Relaxed surfaces of YOF (P-4)

Miller indices refer to the conventional cell with roughly a = 12.2 Å, c = 5.4 Å. A slab's termination, or an adsorbate's site, needn't be the most stable one. Unless it was free, the lattice is the bulk crystal's, which may come from another functional.

A (211) slab (60 F, 60 O and 60 Y atoms), relaxed in r2SCAN with the first 78 atoms held:
180
Lattice="13.3674 0 0 -4.3894 15.73 0 0 0 28.6306" pbc="T T F"
O 7.999 4.012 11.872
O 2.234 10.111 11.983
Y 8.005 15.569 12.141
O 5.509 12.162 12.334
O 9.059 13.574 12.307
Y 5.553 0.069 12.39
Y 2.54 1.924 12.403
F 5.592 5.894 12.39
Y 5.83 3.574 12.495
F 3.507 4.199 12.536
F -0.67 10.76 12.462
O 10.984 6.045 12.598
F 10.591 9.096 12.647
Y 9.052 2.208 12.728
O 1.211 7.774 12.862
O 7.881 7.794 12.888
O -0.998 15.659 12.888
F 5.67 15.681 12.915
O 6.922 1.702 13.084
F 3.113 14.476 13.15
F 1.011 3.442 13.21
Y 8.848 5.647 13.177
Y 12.086 4.142 13.264
Y 2.043 5.767 13.343
Y -0.957 7.633 13.331
F 0.971 12.731 13.286
F 12.205 1.743 13.403
O 4.585 9.818 13.516
Y 5.613 7.809 13.585
O 7.955 11.303 13.565
O -1.978 13.323 13.784
O 9.95 3.857 13.972
Y 2.463 9.216 14
O 3.514 7.229 14.141
O -0.06 5.79 14.177
Y 8.995 9.417 14.211
F 6.968 4.526 14.397
Y 5.871 11.421 14.425
F -4.199 15.366 14.397
F 4.81 2.756 14.504
Y 9.257 12.971 14.461
Y -0.882 11.574 14.594
F 6.955 13.675 14.601
O 1.051 15.506 14.619
F 2.294 1.488 14.811
O 8.964 1.509 14.837
F 0.115 9.331 14.784
F 6.783 9.353 14.811
F 10.893 8.01 15.049
O -3.012 11.047 14.95
F 4.412 13.039 15.017
Y -1.077 14.987 15.004
F 2.318 11.201 15.197
Y 2.154 13.608 15.178
Y 6.795 1.386 15.319
F 8.733 6.266 15.344
Y 5.402 15.238 15.338
O 12.263 3.559 15.445
O 2.429 5.025 15.397
Y -0.033 1.584 15.601
O 5.804 7.13 15.72
O 0.039 13.228 15.831
Y 10.2 2.957 15.989
O 11.253 0.962 16.154
Y 3.358 3.187 16.237
F 3.397 9.012 16.237
O 3.314 15.28 16.181
Y 0.345 5.041 16.25
Y 3.636 6.692 16.342
F -2.865 13.877 16.309
F 1.313 7.317 16.383
O 8.789 9.163 16.445
F 8.396 12.213 16.494
Y 6.857 5.326 16.576
O 1.197 3.047 16.735
O -0.983 10.891 16.71
O 5.686 10.912 16.735
F 7.865 3.069 16.762
F 8.75 15.397 7.998
O 10.094 1.263 8.13
F 7.753 3.072 8.43
F 5.77 1.27 8.53
Y 8.033 0.846 8.837
O -0.091 3.097 8.817
Y 6.689 15.193 8.835
O 3.498 4.732 8.893
F 0.789 6.717 9.152
O 4.607 14.689 9.165
Y 11.129 2.799 9.298
O 10.155 4.749 9.304
Y 0.765 1.085 9.478
Y 4.391 2.739 9.485
Y 1.376 4.55 9.528
F -2.092 15.186 9.586
O 6.78 6.775 9.692
Y 7.931 4.756 9.79
O 10.126 8.284 9.835
O 0.229 10.21 9.987
Y 4.726 6.088 10.097
O 12.05 0.872 10.203
O 2.278 2.597 10.215
O 5.757 4.179 10.306
Y 11.154 6.403 10.387
F 9.067 1.731 10.537
F 4.038 8.314 10.612
Y 8.103 8.315 10.631
Y -1.902 9.902 10.645
Y 1.221 8.383 10.74
F -1.971 12.18 10.654
O 3.183 12.317 10.72
O 6.792 14.023 10.745
F 6.461 9.987 10.757
F 9.018 10.542 10.764
F 2.744 15.622 10.755
F 8.974 6.311 11.032
F -0.224 4.993 11.127
F 2.518 6.125 11.054
O -0.85 7.993 11.149
F 0.227 13.971 11.102
Y 1.071 11.832 11.18
Y 4.472 13.981 11.256
Y 4.277 10.571 11.411
O 4.643 1.928 11.506
F 10.983 3.14 11.536
O 1.021 0.492 11.626
Y 7.61 12.126 11.551
Y -2.141 14.193 11.691
F -1.209 6.673 16.902
F 3.178 0.201 17.022
F 5.318 1.81 16.97
O 4.715 4.894 17.052
Y 6.701 8.904 17.13
Y 9.93 7.265 17.179
Y 10.25 10.72 17.216
O 5.76 14.328 17.307
F 10.167 4.734 17.38
Y -0.035 8.852 17.415
O 2.469 12.859 17.373
Y 3.466 10.803 17.547
O 0.165 0.64 17.626
Y 0.284 12.318 17.812
O 7.709 6.982 17.88
F 2.154 5.659 18.025
F 9.699 1.969 18.131
O 1.397 10.411 18.068
Y 6.809 12.49 18.056
O -2.249 8.902 18.165
Y 3.748 14.429 18.203
Y 11.408 0.248 18.325
F 4.792 8.893 18.34
F -0.313 4.614 18.416
Y -3.137 14.633 18.419
O 3.301 2.824 18.454
F -2.236 12.491 18.544
O 6.849 4.506 18.615
F 7.804 10.551 18.578
F 6.884 0.398 18.836
Y 1.177 2.272 18.848
O 8.135 14.077 18.823
Y 4.351 0.916 18.946
F 4.671 12.337 18.945
F 0.192 14.314 18.88
Y 7.672 2.601 19.165
O 10.041 6.504 19.339
O 0.238 7.794 19.302
F 12.079 2.273 19.374
Y 4.696 4.361 19.356
O 2.244 0.459 19.545
Y 11.052 4.471 19.614
F 5.159 15.479 19.624
Y 7.94 5.897 19.823
O 5.605 2.464 19.926
Y 0.985 5.851 19.934
O 8.993 3.992 20.212
Y -1.768 7.81 20.197
F 1.069 3.679 20.492
F 3.123 5.522 20.477
O -1.058 5.767 20.747
F 5.945 5.856 20.687
F -2.391 9.007 21.728

A (201) slab (60 F, 60 O and 60 Y atoms), relaxed in r2SCAN with the first 68 atoms held:
180
Lattice="12.2209 0 0 0 16.331 0 0 0 27.4864" pbc="T T F"
F 5.026 6.951 11.641
F 0 3.593 11.73
O 6.11 3.569 11.703
O 6.11 11.758 11.73
F 11.028 15.225 11.689
F 7.289 8.408 11.759
O 0 11.782 11.757
F 1.163 0.096 11.906
Y 6.51 1.412 12.077
Y 0.404 9.632 12.151
O 8.479 2.426 12.265
Y 7.981 4.622 12.281
F 11.058 7.78 12.332
O 2.369 10.64 12.359
Y 1.862 12.844 12.353
F 4.932 15.782 12.461
F 2.734 5.914 12.596
F 8.637 14.1 12.595
O 2.299 2.87 12.688
Y 4.24 4.017 12.818
O 8.49 11.059 12.765
Y 10.359 12.246 12.883
Y 3.031 0.741 13.148
O 11.044 1.714 13.077
Y 9.189 8.935 13.122
O 4.901 9.772 13.075
F 8.731 6.573 13.294
F 2.572 14.729 13.447
O 4.856 2 13.504
O 10.992 10.234 13.581
F 6.11 5.364 13.728
Y 5.711 7.792 13.66
Y 11.817 16.025 13.723
O 0 5.389 13.757
Y 6.533 11.133 13.82
F 0 13.58 13.785
F 6.11 13.555 13.757
Y 0.428 3.062 13.919
O 7.32 0.594 13.972
F 9.487 4.174 14.139
O 1.176 8.748 14.08
F 3.584 12.336 14.158
Y 9.146 1.876 14.363
O 7.365 9.138 14.414
Y 3.075 10.005 14.394
O 1.229 1.041 14.492
Y 1.85 6.653 14.537
Y 7.965 14.905 14.643
O 3.742 7.857 14.689
O 9.852 16.11 14.748
F 3.49 4.788 14.877
F 9.649 13.106 14.885
F 7.195 3.102 15.053
Y 10.371 6.013 15.105
O 3.731 0.132 15.214
O 9.922 8.224 15.181
F 1.193 11.302 15.166
Y 4.256 14.273 15.204
Y 5.688 1.17 15.413
Y 11.793 9.423 15.518
F 11.028 2.487 15.743
F 5.026 10.544 15.694
F 0 7.186 15.783
O 6.11 7.162 15.756
F 7.289 12.001 15.812
O 0 15.375 15.81
O 6.11 15.351 15.783
F 1.163 3.688 15.959
F 10.764 5.085 7.425
F 4.596 13.211 7.42
O 5.849 0.208 7.577
O 11.988 8.416 7.642
F 6.672 3.242 7.919
F 0.618 11.467 8.035
Y 6.381 14.444 8.033
Y 0.288 6.311 8.113
O 8.249 15.487 8.258
Y 7.651 1.18 8.353
O 2.155 7.339 8.357
Y 1.568 9.368 8.441
F 3.135 2.506 8.592
O 8.452 7.415 8.643
F 9.06 10.611 8.615
O 2.32 15.596 8.631
Y 4.071 0.495 8.805
Y 10.182 8.695 8.847
F 9.114 3.011 8.996
Y 9.278 5.375 9.11
O 5.005 6.248 9.066
F 3.045 11.154 9.065
Y 3.096 13.564 9.113
O 11.1 14.483 9.11
Y 5.613 4.236 9.621
O 10.978 6.741 9.613
O 4.857 14.861 9.561
Y 11.748 12.508 9.688
F 6.008 1.62 9.849
Y 6.585 7.49 9.78
F 6.132 9.78 9.782
O 7.255 13.322 9.769
Y 0.451 15.814 9.814
O 0.071 1.668 9.919
O 1.117 5.149 9.871
F 12.16 9.776 9.927
F 9.262 0.692 10.109
Y 3.084 6.477 10.198
F 3.321 8.832 10.185
Y 9.16 14.683 10.152
O 7.393 5.468 10.3
Y 1.83 3.04 10.42
O 1.265 13.694 10.371
Y 7.967 11.318 10.537
O 3.699 4.325 10.663
O 9.798 12.543 10.709
F 3.436 1.187 10.863
F 9.577 9.451 10.876
Y 10.432 2.371 11
O 9.949 4.64 11.108
Y 4.286 10.658 11.119
O 3.757 12.864 11.13
F 7.191 15.781 11.093
F 1.18 7.62 11.229
Y 5.748 13.918 11.375
Y 11.857 5.833 11.478
Y 6.515 5.019 16.09
Y 0.408 13.235 16.157
Y 7.957 8.253 16.326
F 11.075 11.445 16.32
Y 1.81 0.156 16.421
O 8.457 6.04 16.356
O 2.373 14.264 16.52
F 8.639 1.4 16.616
O 2.357 6.433 16.714
F 2.856 9.509 16.694
F 4.983 2.819 16.828
O 8.54 14.593 16.841
Y 4.251 7.592 16.856
Y 10.355 15.852 16.966
O 4.874 13.317 17.091
O 11.02 5.419 17.202
F 8.964 10.074 17.294
Y 9.174 12.455 17.299
F 2.595 2.05 17.444
Y 2.964 4.336 17.359
O 4.927 5.58 17.641
F 12.121 1.055 17.728
Y 11.792 3.375 17.732
O 0.028 9.138 17.703
F 6.014 9.061 17.728
Y 5.652 11.361 17.692
F 6.218 0.655 17.834
O 11.077 13.847 17.778
Y 6.553 14.583 17.827
O 7.367 4.109 17.926
Y 0.583 6.708 18.019
O 1.195 12.23 18.029
Y 9.117 5.436 18.399
F 9.03 7.801 18.445
O 7.26 12.587 18.406
O 1.116 4.666 18.514
Y 3.133 13.587 18.511
F 3.046 16.116 18.47
Y 1.958 10.235 18.574
Y 8.142 2.13 18.654
O 9.899 3.408 18.836
O 3.77 11.431 18.827
F 9.3 0.25 18.9
Y 4.429 1.603 18.913
F 2.451 8.061 18.92
Y 10.563 9.456 18.948
O 10.204 11.537 19.162
O 3.869 3.561 19.27
Y 5.811 4.517 19.421
Y 11.915 12.776 19.44
F 4.986 14.732 19.431
F 11.37 7.42 19.649
O 6.287 2.413 19.802
F 7.569 5.744 20.074
F 0.338 10.572 20.115
F 1.516 13.898 20.129

A (101) slab (60 F, 60 O and 60 Y atoms), relaxed in r2SCAN with the first 100 atoms held:
180
Lattice="12.2209 0 0 0 13.3674 0 0 0 31.982" pbc="T T F"
F 3.49 2.379 11.904
Y 1.862 10.822 11.941
F 11.028 13.291 12.031
Y 1.85 4.259 12.146
O 1.176 6.395 12.345
O 10.992 7.962 12.32
Y 10.359 10.091 12.265
Y 10.371 3.478 12.492
F 1.163 1.003 12.602
F 8.637 11.945 12.553
O 3.742 5.361 12.655
O 7.365 6.665 12.782
Y 6.533 8.746 12.82
F 4.932 0.221 12.935
Y 3.075 7.498 13.026
Y 6.51 2.206 13.164
O 9.922 5.561 13.236
F 0 4.389 13.495
O 6.11 4.375 13.462
F 3.584 9.79 13.508
F 0 11.089 13.53
F 6.11 11.073 13.495
F 2.572 12.286 13.556
O 8.479 3.115 13.651
Y 11.793 6.601 13.921
Y 3.031 1.242 13.981
Y 11.817 0.069 14.211
O 11.044 2.191 14.209
O 2.299 3.41 14.189
F 1.193 8.499 14.155
Y 7.981 5.203 14.332
F 5.026 7.616 14.428
F 9.649 10.303 14.434
O 7.32 0.852 14.722
O 4.856 2.333 14.702
Y 4.24 4.464 14.66
Y 7.965 12.091 14.749
F 2.734 6.339 15.024
F 7.289 8.969 14.982
Y 4.256 11.319 15.091
O 9.852 13.208 15.215
F 11.058 8.197 15.338
O 1.229 1.12 15.352
Y 0.428 3.219 15.42
Y 9.146 1.955 15.483
Y 0.404 10.016 15.727
O 3.731 0.035 15.765
F 6.11 5.471 15.935
F 8.731 6.755 15.889
F 9.487 4.213 15.966
O 0 5.487 15.971
O 0 12.185 16.003
O 6.11 12.17 15.971
O 2.369 10.914 16.231
Y 5.688 0.964 16.269
Y 9.189 9.058 16.441
F 7.195 2.914 16.512
Y 5.711 7.806 16.607
O 4.901 9.869 16.65
O 8.49 11.191 16.745
F 3.49 4.574 16.856
Y 1.862 13.017 16.893
F 11.028 2.118 16.983
Y 1.85 6.454 17.098
Y 10.359 12.286 17.217
O 1.176 8.59 17.297
O 10.992 10.156 17.272
Y 10.371 5.672 17.444
F 8.637 0.772 17.505
F 1.163 3.198 17.554
O 3.742 7.556 17.607
O 7.365 8.86 17.734
Y 6.533 10.94 17.772
F 4.932 2.416 17.887
Y 3.075 9.692 17.978
Y 6.51 4.401 18.116
O 9.922 7.756 18.187
F 0 6.584 18.446
O 6.11 6.57 18.414
F 6.11 13.268 18.446
F 2.572 1.113 18.507
F 3.584 11.985 18.46
F 0 13.283 18.482
O 8.479 5.31 18.603
Y 3.031 3.436 18.933
Y 11.793 8.796 18.872
O 2.299 5.605 19.141
F 1.193 10.694 19.107
Y 11.817 2.264 19.163
O 11.044 4.385 19.161
Y 7.981 7.398 19.284
F 5.026 9.811 19.38
F 9.649 12.498 19.386
Y 4.24 6.658 19.612
Y 7.965 0.919 19.701
O 7.32 3.047 19.674
O 4.856 4.528 19.654
F 7.289 11.164 19.934
Y 4.256 0.146 20.043
F 2.734 8.534 19.976
F 4.53 12.858 7.293
F 1.261 11.495 7.869
Y 6.332 0.317 8.299
F 3.865 10.201 8.338
O 5.813 2.438 8.488
O 8.225 1.238 8.82
Y 3.029 12.464 8.997
O 2.296 1.203 9.21
Y 11.864 11.514 9.341
O 11.1 0.112 9.372
Y 7.608 3.147 9.494
F 8.277 7.847 9.451
O 7.261 12.086 9.604
Y 4.027 2.331 9.741
F 6.494 5.191 9.668
O 4.836 0.22 9.882
F 10.946 6.786 9.883
Y 8 9.981 9.886
F 3.05 4.303 10.144
Y 4.251 9.229 10.206
O 9.837 11.034 10.203
Y 9.15 13.316 10.399
Y 0.47 1.162 10.473
O 1.27 12.322 10.481
F 8.905 4.701 10.752
O 3.733 11.23 10.848
Y 0.365 7.806 10.866
O 12.213 9.944 10.924
F 9.251 2.17 11.034
O 6.135 9.986 10.961
F 6.023 3.101 11.092
O 0.066 3.174 11.197
O 2.383 8.709 11.204
Y 5.724 12.208 11.341
Y 9.211 6.873 11.449
F 7.19 0.643 11.605
Y 5.671 5.556 11.695
O 4.932 7.656 11.655
O 8.518 9.029 11.817
O 9.85 2.029 20.118
F 11.016 10.449 20.217
O 1.193 3.359 20.368
Y 0.533 5.463 20.426
Y 9.091 4.127 20.492
Y 0.362 12.159 20.64
O 6.116 0.953 20.843
O 3.695 2.223 20.783
F 5.983 7.817 20.833
O 0.028 7.862 20.832
F 8.878 8.889 20.796
O 12.193 0.946 20.861
F 9.3 6.396 21.012
O 2.329 13.03 21.153
Y 5.731 3.063 21.288
O 4.852 12.059 21.537
Y 5.662 10.027 21.564
Y 9.13 11.173 21.575
F 7.197 4.694 21.688
F 2.542 6.48 21.658
O 8.526 0.054 21.789
Y 1.759 1.711 21.896
Y 1.967 8.626 22.048
Y 10.439 1.173 22.149
O 1.145 10.67 22.109
Y 10.613 7.799 22.195
F 11.556 5.717 22.294
O 11.065 12.316 22.397
F 9.578 3.194 22.474
O 3.762 9.68 22.581
O 7.238 11.026 22.623
Y 6.455 13.13 22.707
O 10.178 9.715 23.005
Y 3.089 11.857 22.993
F 6.099 1.995 23.22
F 12.216 1.974 23.275
F 2.678 0.657 23.572
F 0.293 8.459 23.575
Y 11.905 10.787 23.658
F 4.915 12.427 24.159
F 1.541 11.425 24.661

A (111) slab (60 F, 60 O and 60 Y atoms), relaxed in r2SCAN with the first 68 atoms held:
180
Lattice="13.3674 0 0 2.1947 13.186 0 0 0 28.8642" pbc="T T F"
F 10.454 1.816 11.885
F 6.612 3.474 11.884
F 4.868 8.465 12.035
F 14.449 9.968 11.998
F 9.154 4.145 12.239
F 5.171 5.837 12.247
F 3.577 10.924 12.334
F 13.146 12.388 12.309
O 9.957 9.478 12.482
O 2.177 2.929 12.587
Y 4.309 3.691 12.568
Y 12.126 10.234 12.564
Y 2.427 0.729 12.804
Y 10.148 7.281 12.92
Y 8.966 0.579 13.114
O 4.508 1.514 13.081
O 6.798 0.097 13.24
Y 3.351 7.143 13.196
O 12.248 8.048 13.158
F 0.1 0.084 13.27
F 12.595 2.779 13.346
O 1.183 6.665 13.3
O 7.881 6.677 13.27
F 7.028 9.567 13.419
Y 8.904 11.099 13.647
Y 1.082 4.483 13.726
F 5.751 11.915 13.728
F 11.249 5.191 13.76
Y 7.695 4.41 13.941
O 11.034 11.654 13.918
O 3.211 5.05 14.015
Y 2.049 10.952 14.054
O 8.058 2.221 14.304
O 2.453 8.775 14.401
O 5.611 3.714 14.461
O 13.333 10.213 14.48
Y 5.97 1.504 14.749
Y 13.718 8.057 14.825
O 10.32 0.744 14.862
O 4.778 7.27 14.941
Y 6.913 7.968 15.009
F 2.203 0.618 15.091
Y 12.449 1.332 15.129
F 10.169 7.16 15.174
F 8.793 9.579 15.401
F 0.869 3.011 15.47
F 7.896 12.354 15.532
F 6.783 5.748 15.565
F 13.451 5.734 15.597
O 14.564 12.341 15.565
O 3.498 10.964 15.741
Y 12.403 11.837 15.683
O 8.982 4.389 15.785
Y 4.571 5.191 15.799
Y 5.562 11.731 16.005
Y 11.103 5.104 16.077
O 5.812 9.531 16.192
Y 9.218 2.151 16.253
O 11.333 2.906 16.269
Y 3.675 8.773 16.285
F 4.417 1.614 16.473
F 10.454 13.142 16.474
F 2.674 6.605 16.625
F 12.254 8.108 16.587
F 6.96 2.286 16.829
F 2.976 3.978 16.837
F 14.75 9.064 16.923
F 10.952 10.529 16.898
F 11.939 0.9 7.047
F 6.236 7.712 7.041
F 8.655 5.952 7.435
O 4.306 4.928 7.891
O 11.83 11.4 7.903
F 3.263 0.843 8.06
Y 6.466 5.649 8.07
F 11.864 6.983 8.14
Y 13.884 12.055 8.051
Y 4.512 2.806 8.424
Y 12.032 9.215 8.385
O 8.885 1.82 8.541
Y 10.931 2.287 8.546
O 6.513 3.541 8.515
O 14.133 9.963 8.53
O 3.295 8.409 8.606
F 2.257 3.286 8.705
Y 5.376 8.869 8.669
O 10.045 8.714 8.937
Y 3.2 6.306 9.134
F 8.988 11.682 9.093
Y 10.813 12.941 9.1
Y 9.908 6.425 9.244
F 5.825 1.026 9.305
O 10.837 0.241 9.497
F 14.357 6.079 9.519
Y 4.296 12.849 9.508
O 10.185 4.095 9.583
O 5.334 6.888 9.559
O 2.147 12.173 9.594
O 4.552 10.673 9.697
O 7.766 5.616 9.91
Y 8.051 3.359 9.985
Y 2.366 9.862 9.972
O 12.458 2.56 10.175
O 6.893 9.141 10.309
Y 9.02 9.882 10.423
F 12.511 8.894 10.537
F 4.182 2.573 10.569
Y 1.215 3.257 10.588
F 10.995 11.416 10.841
O 1.201 1.044 10.925
F 7.928 1.026 11.002
F 3.02 4.957 10.969
F 8.948 7.617 11.01
Y 12.38 0.5 11.059
F 2.332 7.759 11.09
O 11.182 6.243 11.178
O 5.666 12.811 11.169
Y 6.777 7.048 11.253
Y 5.568 0.374 11.403
Y 13.339 6.895 11.449
Y 11.327 4.026 11.586
Y 5.803 10.599 11.683
O 7.909 11.393 11.699
O 13.449 4.712 11.767
Y 2.145 1.827 17.138
O 7.815 7.62 17.069
O 13.375 1.1 17.178
Y 9.993 8.375 17.164
Y 2.417 12.106 17.365
Y 7.991 5.434 17.538
Y 8.961 11.87 17.613
Y 1.16 5.288 17.654
O 4.516 12.863 17.677
O 10.091 6.201 17.763
F 4.898 7.425 17.778
F 10.378 0.947 17.922
O 5.748 4.768 17.935
O 12.389 4.777 17.888
O 6.768 11.357 17.913
F 13.447 11.451 17.852
Y 6.719 9.155 18.193
Y 12.246 2.598 18.335
F 9.039 3.267 18.277
F 4.02 9.733 18.381
Y 5.562 2.583 18.58
O 8.871 9.794 18.567
O 1.04 3.206 18.685
O 5.882 0.331 18.801
Y 13.313 9.19 18.806
O 13.708 6.906 18.901
O 3.477 1.88 19.104
O 11.241 8.359 19.172
O 2.675 5.43 19.331
O 10.373 12.148 19.294
Y 11.64 6.165 19.384
Y 6.018 12.819 19.351
F 2.251 11.45 19.489
Y 4.825 6.147 19.568
Y 12.514 12.76 19.716
F 8.181 5.191 19.842
F 12.061 1.014 19.922
F 6.434 7.71 19.867
F 11.001 3.95 20.113
Y 2.509 3.49 20.233
Y 10.375 10.146 20.206
O 12.421 10.678 20.239
O 6.911 2.457 20.26
Y 8.881 3.112 20.426
O 14.737 8.95 20.414
Y 3.338 9.679 20.429
F 4.657 4.081 20.483
F 5.04 11.152 20.561
Y 7.054 0.282 20.689
Y 1.552 6.811 20.749
O 3.684 7.594 20.79
O 9.185 1.046 20.895
F 4.896 0.048 21.295
F 12.734 6.378 21.336
F 9.423 11.413 21.742
F 1.76 4.762 21.841
